Relaxed structures: SrCa3Cu4

In SrCa3Cu4, one Cu atom in 16 (site 2 of 4) was replaced by Ni, Pd or Ag. All runs used one cell of 32 atoms, in which the atoms and the lattice relaxed.

SrCa3Cu4 (P3m1), relaxed in r2SCAN:
{"group": "P3m1", "cell": {"a": 4.164, "c": 14.8}, "sites": [["Ca", "1a", 0, 0, 0.7366], ["Ca", "1b", "1/3", "2/3", 0.2517], ["Ca", "1b", "1/3", "2/3", 0.5036], ["Cu", "1a", 0, 0, 0.3778], ["Cu", "1b", "1/3", "2/3", 0.861], ["Cu", "1c", "2/3", "1/3", 0.3776], ["Cu", "1c", "2/3", "1/3", 0.8615], ["Sr", "1a", 0, 0, 0.0032]]}

SrCa3Cu4 (P3m1), relaxed in PBEsol:
{"group": "P3m1", "cell": {"a": 4.147, "c": 14.434}, "sites": [["Ca", "1a", 0, 0, 0.7364], ["Ca", "1c", "2/3", "1/3", 0.252], ["Ca", "1c", "2/3", "1/3", 0.5038], ["Cu", "1a", 0, 0, 0.3781], ["Cu", "1b", "1/3", "2/3", 0.3779], ["Cu", "1b", "1/3", "2/3", 0.8612], ["Cu", "1c", "2/3", "1/3", 0.8608], ["Sr", "1a", 0, 0, 0.0029]]}

Ni substituting for Cu (site 2 of 4) in SrCa3Cu4 (P3m1), 1 in 16, relaxed in r2SCAN:
{"group": "P3m1", "cell": {"a": 8.312, "c": 14.784}, "sites": [["Ca", "1a", 0, 0, 0.4963], ["Ca", "1a", 0, 0, 0.7488], ["Ca", "1b", "1/3", "2/3", 0.2622], ["Ca", "3d", 0.0001, 0.5001, 0.749], ["Ca", "3d", 0.0004, 0.5002, 0.4957], ["Ca", "3d", 0.327, 0.1635, 0.262], ["Cu", "1b", "1/3", "2/3", 0.6223], ["Cu", "1c", "2/3", "1/3", 0.1395], ["Cu", "1c", "2/3", "1/3", 0.6223], ["Cu", "3d", 0.0013, 0.5007, 0.1391], ["Cu", "3d", 0.1644, 0.3287, 0.1382], ["Cu", "3d", 0.1667, 0.3334, 0.6225], ["Cu", "3d", 0.3335, 0.1667, 0.6222], ["Ni", "1a", 0, 0, 0.138], ["Sr", "1b", "1/3", "2/3", 0.9976], ["Sr", "3d", 0.3299, 0.165, 0.9983]]}

Ni substituting for Cu (site 2 of 4) in SrCa3Cu4 (P3m1), 1 in 16, relaxed in PBEsol:
{"group": "P3m1", "cell": {"a": 8.279, "c": 14.392}, "sites": [["Ca", "1a", 0, 0, 0.4961], ["Ca", "1a", 0, 0, 0.7485], ["Ca", "1b", "1/3", "2/3", 0.2632], ["Ca", "3d", 0.0002, 0.5001, 0.7487], ["Ca", "3d", 0.0003, 0.5002, 0.4955], ["Ca", "3d", 0.3264, 0.1632, 0.2628], ["Cu", "1b", "1/3", "2/3", 0.6219], ["Cu", "1c", "2/3", "1/3", 0.14], ["Cu", "1c", "2/3", "1/3", 0.6219], ["Cu", "3d", 0.0012, 0.5006, 0.1396], ["Cu", "3d", 0.1647, 0.3294, 0.1384], ["Cu", "3d", 0.1667, 0.3334, 0.6221], ["Cu", "3d", 0.3334, 0.1667, 0.6219], ["Ni", "1a", 0, 0, 0.1381], ["Sr", "1b", "1/3", "2/3", 0.9973], ["Sr", "3d", 0.3298, 0.1649, 0.9981]]}

Pd substituting for Cu (site 2 of 4) in SrCa3Cu4 (P3m1), 1 in 16, relaxed in r2SCAN:
{"group": "P3m1", "cell": {"a": 8.372, "c": 14.713}, "sites": [["Ca", "1a", 0, 0, 0.4968], ["Ca", "1a", 0, 0, 0.7478], ["Ca", "1b", "1/3", "2/3", 0.264], ["Ca", "3d", 0.0001, 0.5001, 0.4963], ["Ca", "3d", 0.3306, 0.1653, 0.2625], ["Ca", "3d", 0.5, 0.0001, 0.7479], ["Cu", "1b", "1/3", "2/3", 0.6218], ["Cu", "1c", "2/3", "1/3", 0.1396], ["Cu", "1c", "2/3", "1/3", 0.6219], ["Cu", "3d", 0.1667, 0.3334, 0.6221], ["Cu", "3d", 0.172, 0.3439, 0.1387], ["Cu", "3d", 0.3334, 0.1667, 0.6218], ["Cu", "3d", 0.501, 0.0019, 0.1395], ["Pd", "1a", 0, 0, 0.1386], ["Sr", "1b", "1/3", "2/3", 0.9965], ["Sr", "3d", 0.3321, 0.1661, 0.998]]}

Pd substituting for Cu (site 2 of 4) in SrCa3Cu4 (P3m1), 1 in 16, relaxed in PBEsol:
{"group": "P3m1", "cell": {"a": 8.352, "c": 14.243}, "sites": [["Ca", "1a", 0, 0, 0.4964], ["Ca", "1a", 0, 0, 0.7473], ["Ca", "1b", "1/3", "2/3", 0.2653], ["Ca", "3d", 0, 0.5, 0.4959], ["Ca", "3d", 0.3305, 0.1653, 0.2639], ["Ca", "3d", 0.5, 0, 0.7474], ["Cu", "1b", "1/3", "2/3", 0.6213], ["Cu", "1c", "2/3", "1/3", 0.1403], ["Cu", "1c", "2/3", "1/3", 0.6215], ["Cu", "3d", 0.1667, 0.3334, 0.6216], ["Cu", "3d", 0.1719, 0.3437, 0.1392], ["Cu", "3d", 0.3334, 0.1667, 0.6213], ["Cu", "3d", 0.501, 0.002, 0.1402], ["Pd", "1a", 0, 0, 0.139], ["Sr", "1b", "1/3", "2/3", 0.9961], ["Sr", "3d", 0.3322, 0.1661, 0.9974]]}

Ag substituting for Cu (site 2 of 4) in SrCa3Cu4 (P3m1), 1 in 16, relaxed in r2SCAN:
{"group": "P3m1", "cell": {"a": 8.384, "c": 14.777}, "sites": [["Ag", "1a", 0, 0, 0.1401], ["Ca", "1a", 0, 0, 0.4969], ["Ca", "1a", 0, 0, 0.7473], ["Ca", "1b", "1/3", "2/3", 0.2654], ["Ca", "3d", 0.3402, 0.1701, 0.2647], ["Ca", "3d", 0.5001, 0.0002, 0.7472], ["Ca", "3d", 0.5002, 0.0004, 0.4975], ["Cu", "1b", "1/3", "2/3", 0.6221], ["Cu", "1c", "2/3", "1/3", 0.1379], ["Cu", "1c", "2/3", "1/3", 0.6224], ["Cu", "3d", 0.1666, 0.3332, 0.6222], ["Cu", "3d", 0.1746, 0.3491, 0.1388], ["Cu", "3d", 0.3332, 0.1666, 0.6221], ["Cu", "3d", 0.5017, 0.0035, 0.1389], ["Sr", "1b", "1/3", "2/3", 0.9952], ["Sr", "3d", 0.3368, 0.1684, 0.9955]]}

Ag substituting for Cu (site 2 of 4) in SrCa3Cu4 (P3m1), 1 in 16, relaxed in PBEsol:
{"group": "P3m1", "cell": {"a": 8.362, "c": 14.338}, "sites": [["Ag", "1a", 0, 0, 0.1411], ["Ca", "1a", 0, 0, 0.4964], ["Ca", "1a", 0, 0, 0.7469], ["Ca", "1b", "1/3", "2/3", 0.2659], ["Ca", "3d", 0.3408, 0.1704, 0.2653], ["Ca", "3d", 0.5001, 0.0002, 0.7468], ["Ca", "3d", 0.5002, 0.0004, 0.497], ["Cu", "1b", "1/3", "2/3", 0.6215], ["Cu", "1c", "2/3", "1/3", 0.1382], ["Cu", "1c", "2/3", "1/3", 0.6219], ["Cu", "3d", 0.1666, 0.3332, 0.6217], ["Cu", "3d", 0.1741, 0.3482, 0.1394], ["Cu", "3d", 0.3331, 0.1666, 0.6215], ["Cu", "3d", 0.5017, 0.0034, 0.1394], ["Sr", "1b", "1/3", "2/3", 0.9955], ["Sr", "3d", 0.337, 0.1685, 0.9957]]}
